Relaxed structures: P3121 GaPO4(0001) on Fd-3m Si(111)

4 cells of GaPO4(0001) on 7 of Si(111), with [11-20] along [2-31]; the film is strained by +4.9% and +4.9% in the plane and −2.7% along its normal. The learned potential PET-MAD placed the film on the substrate, for up to three pairs of terminations. DFT then relaxed up to 6 Å on each side of the interface, with the rest of the substrate held and the rest of the film rigid, and the same atoms of each slab alone.

The interface (24 Ga, 7 H, 96 O, 24 P and 112 Si atoms), relaxed in r2SCAN+rVV10:
263
Lattice="-1.9202 9.9774 0 -7.6806 -6.6516 0 0 0 60.48" pbc="T T F"
H -5.749 -3.32 6.96
H -7.669 0.006 6.96
H -3.829 0.006 6.96
H -9.589 3.332 6.96
H -5.749 3.332 6.96
H -1.909 3.332 6.96
H -3.829 6.657 6.96
Si -5.752 -3.322 8.453
Si -7.672 0.004 8.453
Si -3.832 0.004 8.453
Si -9.592 3.33 8.453
Si -5.752 3.33 8.453
Si -1.911 3.33 8.453
Si -3.832 6.655 8.453
Si -7.673 -2.215 9.21
Si -3.833 -2.215 9.21
Si -5.753 1.111 9.21
Si -1.913 1.111 9.21
Si -7.673 4.437 9.21
Si -3.833 4.437 9.21
Si -1.912 7.763 9.21
Si -7.671 -2.214 11.559
Si -3.831 -2.214 11.559
Si -5.751 1.112 11.559
Si -1.911 1.112 11.559
Si -7.671 4.438 11.559
Si -3.831 4.438 11.559
Si -1.911 7.764 11.559
Si -7.671 -4.431 12.338
Si -5.751 -1.106 12.338
Si -1.911 -1.106 12.338
Si -7.671 2.22 12.338
Si -3.831 2.22 12.338
Si -5.751 5.546 12.338
Si -1.91 5.546 12.338
Si -7.681 -4.434 14.685
Si -5.76 -1.109 14.685
Si -1.92 -1.109 14.685
Si -7.681 2.217 14.685
Si -3.84 2.217 14.685
Si -5.76 5.543 14.685
Si -1.92 5.543 14.685
Si -5.76 -3.326 15.469
Si -7.681 0 15.469
Si -3.84 0 15.469
Si 0 0 15.469
Si -5.76 3.326 15.469
Si -1.92 3.326 15.469
Si -3.84 6.652 15.469
Si -5.76 -3.326 17.82
Si -7.681 0 17.82
Si -3.84 0 17.82
Si 0 0 17.82
Si -5.76 3.326 17.82
Si -1.92 3.326 17.82
Si -3.84 6.652 17.82
Si -7.681 -2.217 18.604
Si -3.84 -2.217 18.604
Si -5.76 1.109 18.604
Si -1.92 1.109 18.604
Si -7.681 4.434 18.604
Si -3.84 4.434 18.604
Si -1.92 7.76 18.604
Si -7.681 -2.217 20.956
Si -3.84 -2.217 20.956
Si -5.76 1.109 20.956
Si -1.92 1.109 20.956
Si -7.681 4.434 20.956
Si -3.84 4.434 20.956
Si -1.92 7.76 20.956
Si -7.681 -4.434 21.74
Si -5.76 -1.109 21.74
Si -1.92 -1.109 21.74
Si -7.681 2.217 21.74
Si -3.84 2.217 21.74
Si -5.76 5.543 21.74
Si -1.92 5.543 21.74
Si -7.681 -4.434 24.092
Si -5.76 -1.109 24.092
Si -1.92 -1.109 24.092
Si -7.681 2.217 24.092
Si -3.84 2.217 24.092
Si -5.76 5.543 24.092
Si -1.92 5.543 24.092
Si -5.76 -3.326 24.876
Si -7.681 0 24.876
Si -3.84 0 24.876
Si 0 0 24.876
Si -5.76 3.326 24.876
Si -1.92 3.326 24.876
Si -3.84 6.652 24.876
Si -7.659 -6.598 27.226
Si -5.776 -3.336 27.25
Si -7.635 -0.007 27.201
Si -1.938 3.294 27.221
Si -3.849 6.599 27.2
Si -3.826 0.006 27.264
Si -5.785 3.352 27.258
Si -1.904 7.766 27.746
Si -7.723 -2.226 27.969
Si -3.825 -2.249 27.968
Si -5.753 1.145 28.041
Si -3.832 4.38 28.049
Si -1.897 1.103 28.078
Si -7.686 4.458 28.152
Si -1.955 7.743 29.995
Si -3.742 -2.287 30.307
Si -7.772 -2.162 30.311
Si -5.802 1.179 30.42
Si -3.777 4.349 30.43
Si -1.858 1.098 30.472
Si -7.718 4.487 30.6
Si -5.738 -1.141 30.754
Si -1.823 -1.177 31.06
Si -7.866 2.181 31.069
Si -1.961 5.688 31.124
Si -5.66 5.486 31.193
Si -7.729 -4.274 31.3
Si -3.807 2.095 31.276
O -8.453 1.916 32.678
Ga -2.799 7.343 32.716
O -5.286 5.443 32.845
O -7.924 -3.924 32.966
Ga -5.718 -1.197 33.023
O -3.766 1.821 32.978
O -7.58 3.997 33.85
O -4.408 -0.445 34.025
P -8.064 2.624 34.077
P -7.918 -3.053 34.25
O -6.929 -1.882 34.173
P -3.657 0.878 34.21
O -3.868 6.984 34.246
P -4.986 5.934 34.278
O -2.186 0.552 34.467
O -1.637 4.168 34.468
O -7.061 1.575 34.619
O -4.354 -3.416 34.811
O -9.364 2.454 34.9
O -4.494 4.744 35.126
O -7.414 -3.932 35.409
O -4.291 1.591 35.4
Ga -1.238 -0.302 35.81
Ga -2.812 4.572 35.859
Ga -5.665 -3.886 36.011
Ga -5.985 1.265 36.032
O -6.269 -0.436 36.62
O -7.256 4.418 36.622
O -2.547 3.044 36.76
O -3.554 8.161 36.77
O -2.463 5.906 37.058
O -1.425 0.826 37.225
O -5.319 -2.644 37.329
O -6.18 2.322 37.474
P -5.659 -1.22 37.796
P -1.843 2.183 37.788
P -6.6 3.747 37.829
P -2.838 7.231 37.753
O -8.215 -3.81 38.253
O -4.375 -0.484 38.253
O -9.175 1.179 38.253
O -5.335 4.505 38.253
O -6.681 -1.311 38.947
O -2.84 2.014 38.947
O -7.641 3.677 38.947
O -3.8 7.003 38.947
Ga -7.785 -2.622 39.579
Ga -3.945 0.704 39.579
Ga -8.745 2.367 39.579
Ga -4.905 5.693 39.579
O -4.545 -3.592 40.208
O -0.705 -0.266 40.208
O -5.506 1.397 40.208
O -1.665 4.723 40.208
O -6.945 -3.442 40.98
O -3.105 -0.116 40.98
O -7.905 1.547 40.98
O -4.065 4.873 40.98
P -5.505 -3.795 41.386
P -1.664 -0.469 41.386
P -6.465 1.193 41.386
P -2.624 4.519 41.386
O -6.452 -0.28 41.835
O -2.612 3.046 41.835
O -7.412 4.709 41.835
O -3.572 8.035 41.835
O -5.056 -2.856 42.521
O -1.216 0.469 42.521
O -6.016 2.132 42.521
O -2.176 5.458 42.521
Ga -5.638 -1.248 43.161
Ga -1.797 2.077 43.161
Ga -6.598 3.74 43.161
Ga -2.757 7.066 43.161
O -8.097 -3.567 43.784
O -4.257 -0.241 43.784
O -9.057 1.422 43.784
O -5.217 4.747 43.784
O -6.771 -1.566 44.558
O -2.931 1.76 44.558
O -7.731 3.423 44.558
O -3.891 6.749 44.558
P -7.794 -2.639 44.966
P -3.954 0.687 44.966
P -8.754 2.35 44.966
P -4.914 5.676 44.966
O -4.275 -3.576 45.416
O -0.435 -0.25 45.416
O -5.235 1.413 45.416
O -1.395 4.739 45.416
O -7.205 -3.495 46.102
O -3.365 -0.169 46.102
O -8.165 1.494 46.102
O -4.325 4.82 46.102
Ga -5.522 -3.799 46.74
Ga -1.682 -0.473 46.74
Ga -6.482 1.19 46.74
Ga -2.642 4.516 46.74
O -6.302 -0.508 47.371
O -2.462 2.818 47.371
O -7.262 4.481 47.371
O -3.422 7.807 47.371
O -5.231 -2.657 48.137
O -1.391 0.669 48.137
O -6.192 2.332 48.137
O -2.351 5.658 48.137
P -5.645 -1.234 48.55
P -1.805 2.092 48.55
P -6.605 3.755 48.55
P -2.765 7.081 48.55
O -4.428 -0.454 49.044
O -1.548 7.86 49.044
O -0.574 2.851 49.068
O -5.374 4.514 49.068
O -6.683 -1.343 49.678
O -2.846 1.977 49.672
O -7.646 3.64 49.672
O -3.802 6.971 49.678
Ga -7.746 -2.599 50.383
Ga -3.926 0.681 50.397
Ga -8.727 2.344 50.397
Ga -4.866 5.716 50.383
O -0.574 0.032 51.033
O -5.375 1.695 51.033
O -4.433 -3.457 51.087
O -1.553 4.858 51.087
O -6.921 -3.947 51.569
O -3.016 -0.284 51.623
O -7.816 1.379 51.623
O -4.041 4.367 51.569
P -1.62 -0.697 52.134
P -6.421 0.966 52.134
P -5.322 -4.025 52.228
Ga -0.664 1.671 52.244
O -2.154 2.75 52.244
Ga -5.465 3.334 52.244
P -2.442 4.29 52.228
O -6.954 4.413 52.244
O -6.157 -0.461 52.278
O -3.277 7.853 52.278
O -1.219 0.289 53.303
O -6.019 1.952 53.303
O -5.381 -3.357 53.514
O -2.501 4.958 53.514

The strained slab of P3121 GaPO4(0001) alone (24 Ga, 96 O and 24 P atoms), relaxed in r2SCAN+rVV10:
144
Lattice="-1.9202 9.9774 0 -7.6806 -6.6516 0 0 0 34.56" pbc="T T F"
O -7.388 -1.645 7.049
O -9.117 0.958 7.004
O -4.157 5.457 6.984
O -4.63 0.468 7.059
O -7.752 3.113 7.206
O -1.041 2.837 7.354
Ga -2.538 6.312 7.546
Ga -6.224 -0.409 7.599
P -8.372 2.008 7.919
P -8.108 -2.674 8.016
P -4.786 5.769 8.388
O -6.256 6.153 8.437
O -2.5 -0.121 8.496
P -3.996 0.147 8.457
O -7.182 1.008 8.553
O -1.616 4.989 8.624
O -4.899 -1.086 8.817
O -3.803 6.91 8.812
O -9.254 2.345 9.146
O -7.173 -2.949 9.216
O -4.338 1.29 9.444
O -4.525 4.587 9.365
Ga -5.533 -3.524 9.838
Ga -1.268 -0.401 9.848
Ga -6.064 1.335 10.06
Ga -2.836 4.607 10.086
O -2.472 2.998 10.732
O -7.373 4.854 10.78
O -6.432 -0.247 10.853
O -3.584 8.205 10.95
O -1.375 0.855 11.215
O -6.358 2.621 11.22
O -2.429 5.922 11.242
O -5.26 -2.469 11.3
P -1.809 2.183 11.845
P -6.688 3.982 11.831
P -5.678 -1.111 11.868
P -2.823 7.268 11.868
O -8.208 -3.766 12.326
O -4.367 -0.44 12.326
O -9.168 1.223 12.326
O -5.327 4.549 12.326
O -6.673 -1.267 13.021
O -2.833 2.059 13.021
O -7.633 3.722 13.021
O -3.793 7.048 13.021
Ga -7.777 -2.577 13.652
Ga -3.937 0.749 13.652
Ga -8.738 2.411 13.652
Ga -4.897 5.737 13.652
O -4.538 -3.548 14.282
O -0.698 -0.222 14.282
O -5.498 1.441 14.282
O -1.658 4.767 14.282
O -6.938 -3.397 15.053
O -3.097 -0.071 15.053
O -7.898 1.591 15.053
O -4.057 4.917 15.053
P -5.497 -3.751 15.46
P -1.657 -0.425 15.46
P -6.457 1.238 15.46
P -2.617 4.564 15.46
O -6.445 -0.235 15.909
O -2.604 3.091 15.909
O -7.405 4.753 15.909
O -3.564 8.079 15.909
O -5.049 -2.812 16.594
O -1.209 0.514 16.594
O -6.009 2.177 16.594
O -2.169 5.503 16.594
Ga -5.63 -1.204 17.234
Ga -1.79 2.122 17.234
Ga -6.59 3.785 17.234
Ga -2.75 7.11 17.234
O -8.09 -3.523 17.858
O -4.249 -0.197 17.858
O -9.05 1.466 17.858
O -5.209 4.792 17.858
O -6.763 -1.522 18.632
O -2.923 1.804 18.632
O -7.724 3.467 18.632
O -3.883 6.793 18.632
P -7.786 -2.594 19.04
P -3.946 0.732 19.04
P -8.746 2.394 19.04
P -4.906 5.72 19.04
O -4.268 -3.531 19.489
O -0.427 -0.206 19.489
O -5.228 1.457 19.489
O -1.388 4.783 19.489
O -7.198 -3.451 20.175
O -3.358 -0.125 20.175
O -8.158 1.538 20.175
O -4.318 4.864 20.175
Ga -5.515 -3.754 20.813
Ga -1.674 -0.429 20.813
Ga -6.474 1.234 20.813
Ga -2.634 4.56 20.813
O -6.295 -0.463 21.444
O -2.455 2.862 21.444
O -7.255 4.525 21.444
O -3.415 7.851 21.444
O -5.224 -2.612 22.211
O -1.384 0.713 22.211
O -6.184 2.376 22.211
O -2.344 5.702 22.211
P -5.638 -1.19 22.623
P -1.798 2.136 22.623
P -6.598 3.799 22.623
P -2.758 7.125 22.623
O -4.42 -0.41 23.118
O -0.566 2.896 23.141
O -5.367 4.559 23.141
O -1.54 7.904 23.118
O -2.839 2.021 23.745
O -7.639 3.684 23.745
O -6.675 -1.299 23.751
O -3.795 7.016 23.751
Ga -7.739 -2.554 24.457
Ga -3.919 0.726 24.47
Ga -8.719 2.388 24.47
Ga -4.858 5.76 24.457
O -0.567 0.076 25.107
O -5.367 1.739 25.107
O -4.426 -3.412 25.161
O -1.546 4.902 25.161
O -6.914 -3.903 25.643
O -4.033 4.412 25.643
O -3.009 -0.24 25.697
O -7.809 1.423 25.697
P -1.613 -0.652 26.208
P -6.413 1.01 26.208
P -5.314 -3.981 26.302
Ga -0.657 1.715 26.317
O -2.146 2.794 26.317
Ga -5.457 3.378 26.317
P -2.434 4.334 26.302
O -6.947 4.457 26.317
O -6.15 -0.417 26.351
O -3.27 7.898 26.351
O -1.211 0.334 27.377
O -6.012 1.996 27.377
O -5.374 -3.312 27.588
O -2.493 5.002 27.588
